Relaxed structures from a DFT study of CH3CHC adsorbed on Al-terminated Al3Ta(110)

They can include metastable forms and reference structures, such as a clean host or a free molecule. Learned potentials proposed many of the starting structures, and made any amorphous part.

A slab (Al66C3H4Ta18), relaxed in rev-vdW-DF2 with the first 48 atoms held:
91
Lattice="10.8783 0 0 -2.7196 12.8247 0 0 0 25" pbc="T T F"
Al 1.36 2.138 6
Al 4.079 2.138 6
Al 6.799 2.138 6
Al 9.518 2.138 6
Al -1.36 6.412 6
Al 1.36 6.412 6
Al 4.079 6.412 6
Al 6.799 6.412 6
Al -1.36 10.687 6
Al 1.36 10.687 6
Al 4.079 10.687 6
Al 6.799 10.687 6
Al 0 0 7.36
Ta 2.72 0 7.36
Al 5.439 0 7.36
Ta 8.159 0 7.36
Ta 0 4.275 7.36
Al 2.72 4.275 7.36
Ta 5.439 4.275 7.36
Al 8.159 4.275 7.36
Al 0 8.55 7.36
Ta 2.72 8.55 7.36
Al 5.439 8.55 7.36
Ta 8.159 8.55 7.36
Al 1.36 2.138 8.72
Al 4.079 2.138 8.72
Al 6.799 2.138 8.72
Al 9.518 2.138 8.72
Al -1.36 6.412 8.72
Al 1.36 6.412 8.72
Al 4.079 6.412 8.72
Al 6.799 6.412 8.72
Al -1.36 10.687 8.72
Al 1.36 10.687 8.72
Al 4.079 10.687 8.72
Al 6.799 10.687 8.72
Ta 0 0 10.079
Al 2.72 0 10.079
Ta 5.439 0 10.079
Al 8.159 0 10.079
Al 0 4.275 10.079
Ta 2.72 4.275 10.079
Al 5.439 4.275 10.079
Ta 8.159 4.275 10.079
Ta 0 8.55 10.079
Al 2.72 8.55 10.079
Ta 5.439 8.55 10.079
Al 8.159 8.55 10.079
Al 1.359 2.142 11.412
Al 4.076 2.136 11.409
Al 6.796 2.136 11.41
Al 9.516 2.144 11.416
Al -1.357 6.411 11.428
Al 4.077 6.417 11.402
Al 6.803 6.415 11.409
Al -1.36 10.688 11.411
Al 1.362 10.692 11.412
Al 4.081 10.694 11.41
Al 6.798 10.692 11.409
Al 1.361 6.398 11.457
Ta 8.158 0.005 12.783
Ta 5.426 4.258 12.773
Ta 2.729 8.563 12.775
Ta 8.157 8.562 12.777
Ta -0.005 12.823 12.792
Ta -0.01 4.306 12.88
Al 5.437 0.001 13
Al 10.874 0.005 13.001
Al 2.728 4.286 12.976
Al 8.128 4.278 12.991
Al -0.003 8.556 12.969
Al 5.443 8.56 13
Al 4.07 2.135 14.046
Al 4.125 6.409 14.04
Al 6.755 6.405 14.046
Al 4.079 10.691 14.045
Al 6.798 10.693 14.045
Al 1.355 2.138 14.057
Al 6.792 2.132 14.051
Al 9.505 2.13 14.058
Al 1.503 6.526 14.144
Al 9.364 6.472 14.1
Al -1.364 10.696 14.054
Al 1.365 10.691 14.055
C 0.07 5.395 14.836
C -0.698 5.469 15.99
H 9.412 4.689 16.162
H 0.224 7.194 16.914
C -0.412 6.337 17.185
H -1.338 6.712 17.65
H 0.121 5.754 17.957

A slab (Al66C3H4Ta18), relaxed in rev-vdW-DF2 with the first 48 atoms held:
91
Lattice="10.8783 0 0 -2.7196 12.8247 0 0 0 25" pbc="T T F"
Al 1.36 2.138 6
Al 4.079 2.138 6
Al 6.799 2.138 6
Al 9.518 2.138 6
Al -1.36 6.412 6
Al 1.36 6.412 6
Al 4.079 6.412 6
Al 6.799 6.412 6
Al -1.36 10.687 6
Al 1.36 10.687 6
Al 4.079 10.687 6
Al 6.799 10.687 6
Al 0 0 7.36
Ta 2.72 0 7.36
Al 5.439 0 7.36
Ta 8.159 0 7.36
Ta 0 4.275 7.36
Al 2.72 4.275 7.36
Ta 5.439 4.275 7.36
Al 8.159 4.275 7.36
Al 0 8.55 7.36
Ta 2.72 8.55 7.36
Al 5.439 8.55 7.36
Ta 8.159 8.55 7.36
Al 1.36 2.138 8.72
Al 4.079 2.138 8.72
Al 6.799 2.138 8.72
Al 9.518 2.138 8.72
Al -1.36 6.412 8.72
Al 1.36 6.412 8.72
Al 4.079 6.412 8.72
Al 6.799 6.412 8.72
Al -1.36 10.687 8.72
Al 1.36 10.687 8.72
Al 4.079 10.687 8.72
Al 6.799 10.687 8.72
Ta 0 0 10.079
Al 2.72 0 10.079
Ta 5.439 0 10.079
Al 8.159 0 10.079
Al 0 4.275 10.079
Ta 2.72 4.275 10.079
Al 5.439 4.275 10.079
Ta 8.159 4.275 10.079
Ta 0 8.55 10.079
Al 2.72 8.55 10.079
Ta 5.439 8.55 10.079
Al 8.159 8.55 10.079
Al 1.358 2.142 11.409
Al 4.078 2.138 11.409
Al 6.801 2.14 11.407
Al 9.52 2.144 11.409
Al -1.359 6.41 11.409
Al 1.36 6.425 11.407
Al 4.079 6.424 11.395
Al 6.799 6.41 11.41
Al -1.354 10.691 11.406
Al 6.793 10.691 11.405
Al 1.365 10.675 11.456
Al 4.073 10.676 11.469
Ta 2.715 0.01 12.774
Ta 8.165 0.011 12.775
Ta 0 4.277 12.789
Ta 5.438 4.268 12.798
Ta 8.155 8.534 12.765
Al 5.439 0.014 12.941
Ta 2.719 8.558 12.898
Al 0.001 0.007 12.993
Al 2.716 4.261 13.009
Al 8.16 4.276 13.003
Al -0.024 8.567 12.981
Al 5.457 8.571 12.985
Al 1.361 2.134 14.047
Al 9.516 2.136 14.046
Al 1.344 6.398 14.028
Al 4.091 6.397 14.006
Al 6.807 6.41 14.043
Al 9.51 6.413 14.045
Al -1.407 10.683 14.042
Al 6.848 10.686 14.041
Al 4.071 2.136 14.055
Al 6.81 2.138 14.053
Al 1.208 10.775 14.13
Al 4.239 10.8 14.17
C 2.719 9.887 14.963
C 2.704 8.716 15.705
H 1.73 8.281 15.995
H 4.825 8.531 16.147
C 3.848 8.251 16.571
H 3.833 7.168 16.779
H 3.757 8.759 17.55

A slab (Al66C3H4Ta18), relaxed in rev-vdW-DF2 with the first 48 atoms held:
91
Lattice="10.8783 0 0 -2.7196 12.8247 0 0 0 25" pbc="T T F"
Al 1.36 2.138 6
Al 4.079 2.138 6
Al 6.799 2.138 6
Al 9.518 2.138 6
Al -1.36 6.412 6
Al 1.36 6.412 6
Al 4.079 6.412 6
Al 6.799 6.412 6
Al -1.36 10.687 6
Al 1.36 10.687 6
Al 4.079 10.687 6
Al 6.799 10.687 6
Al 0 0 7.36
Ta 2.72 0 7.36
Al 5.439 0 7.36
Ta 8.159 0 7.36
Ta 0 4.275 7.36
Al 2.72 4.275 7.36
Ta 5.439 4.275 7.36
Al 8.159 4.275 7.36
Al 0 8.55 7.36
Ta 2.72 8.55 7.36
Al 5.439 8.55 7.36
Ta 8.159 8.55 7.36
Al 1.36 2.138 8.72
Al 4.079 2.138 8.72
Al 6.799 2.138 8.72
Al 9.518 2.138 8.72
Al -1.36 6.412 8.72
Al 1.36 6.412 8.72
Al 4.079 6.412 8.72
Al 6.799 6.412 8.72
Al -1.36 10.687 8.72
Al 1.36 10.687 8.72
Al 4.079 10.687 8.72
Al 6.799 10.687 8.72
Ta 0 0 10.079
Al 2.72 0 10.079
Ta 5.439 0 10.079
Al 8.159 0 10.079
Al 0 4.275 10.079
Ta 2.72 4.275 10.079
Al 5.439 4.275 10.079
Ta 8.159 4.275 10.079
Ta 0 8.55 10.079
Al 2.72 8.55 10.079
Ta 5.439 8.55 10.079
Al 8.159 8.55 10.079
Al 1.357 2.135 11.409
Al 4.081 2.135 11.41
Al 6.8 2.134 11.408
Al 9.516 2.132 11.411
Al -1.356 6.41 11.41
Al 1.364 6.411 11.436
Al 4.078 6.429 11.45
Al 6.794 6.408 11.403
Al -1.364 10.69 11.41
Al 1.357 10.682 11.409
Al 4.077 10.681 11.416
Al 6.794 10.688 11.407
Ta 2.717 0.005 12.788
Ta -0.004 4.262 12.777
Ta 5.444 4.26 12.773
Ta 8.147 8.567 12.775
Ta 5.432 12.821 12.784
Ta 2.704 8.522 12.908
Al 5.437 0.002 12.997
Al 10.871 0.001 12.997
Al 2.716 4.257 12.957
Al 8.16 4.267 13.001
Al -0.032 8.547 12.993
Al 5.447 8.539 12.977
Al 6.797 2.132 14.045
Al 9.515 2.136 14.047
Al 6.839 6.415 14.042
Al 9.472 6.42 14.047
Al -1.372 10.699 14.046
Al 1.346 10.709 14.041
Al 6.786 10.69 14.046
Al 1.351 2.13 14.055
Al 4.082 2.131 14.054
Al 1.212 6.324 14.122
Al 4.211 6.304 14.115
Al 4.076 10.694 14.063
C 2.778 7.431 14.845
H 0.554 8.8 15.94
C 2.105 7.278 16.056
H 2.415 6.472 16.74
C 1.178 8.282 16.687
H 1.771 9.06 17.205
H 0.521 7.813 17.433

A slab (Al66C3H4Ta18), relaxed in rev-vdW-DF2 with the first 48 atoms held:
91
Lattice="10.8783 0 0 -2.7196 12.8247 0 0 0 25" pbc="T T F"
Al 1.36 2.138 6
Al 4.079 2.138 6
Al 6.799 2.138 6
Al 9.518 2.138 6
Al -1.36 6.412 6
Al 1.36 6.412 6
Al 4.079 6.412 6
Al 6.799 6.412 6
Al -1.36 10.687 6
Al 1.36 10.687 6
Al 4.079 10.687 6
Al 6.799 10.687 6
Al 0 0 7.36
Ta 2.72 0 7.36
Al 5.439 0 7.36
Ta 8.159 0 7.36
Ta 0 4.275 7.36
Al 2.72 4.275 7.36
Ta 5.439 4.275 7.36
Al 8.159 4.275 7.36
Al 0 8.55 7.36
Ta 2.72 8.55 7.36
Al 5.439 8.55 7.36
Ta 8.159 8.55 7.36
Al 1.36 2.138 8.72
Al 4.079 2.138 8.72
Al 6.799 2.138 8.72
Al 9.518 2.138 8.72
Al -1.36 6.412 8.72
Al 1.36 6.412 8.72
Al 4.079 6.412 8.72
Al 6.799 6.412 8.72
Al -1.36 10.687 8.72
Al 1.36 10.687 8.72
Al 4.079 10.687 8.72
Al 6.799 10.687 8.72
Ta 0 0 10.079
Al 2.72 0 10.079
Ta 5.439 0 10.079
Al 8.159 0 10.079
Al 0 4.275 10.079
Ta 2.72 4.275 10.079
Al 5.439 4.275 10.079
Ta 8.159 4.275 10.079
Ta 0 8.55 10.079
Al 2.72 8.55 10.079
Ta 5.439 8.55 10.079
Al 8.159 8.55 10.079
Al 1.351 2.142 11.415
Al 4.072 2.13 11.411
Al 6.794 2.135 11.408
Al 9.512 2.139 11.413
Al 4.082 6.419 11.417
Al 6.792 6.405 11.409
Al 9.508 6.405 11.39
Al -1.37 10.695 11.407
Al 1.363 10.694 11.427
Al 4.085 10.686 11.419
Al 6.794 10.694 11.411
Al 1.363 6.4 11.457
Ta 8.159 0.012 12.777
Ta -0.024 4.315 12.802
Ta 5.43 4.259 12.771
Ta 2.695 8.546 12.826
Ta 8.104 8.546 12.777
Ta -0.015 12.811 12.805
Al -0.132 8.523 12.884
Al 5.443 0.01 13.001
Al 10.864 0.015 13.01
Al 2.72 4.262 12.979
Al 8.132 4.257 12.983
Al 5.414 8.552 13.036
Al 6.798 2.134 14.05
Al 6.754 6.4 14.048
Al 9.43 6.367 14.021
Al -1.406 10.697 14.048
Al 4.072 2.13 14.055
Al 1.342 2.151 14.065
Al 9.52 2.162 14.055
Al 4.079 6.36 14.07
Al 1.382 10.706 14.13
Al 4.085 10.749 14.074
Al 6.777 10.694 14.051
C 1.304 8.497 14.349
Al 1.391 6.303 14.367
C 1.061 7.897 15.668
H 0.016 7.922 16.03
H 3.09 8.069 16.436
C 2.052 8.208 16.778
H 1.955 9.259 17.113
H 1.883 7.563 17.653
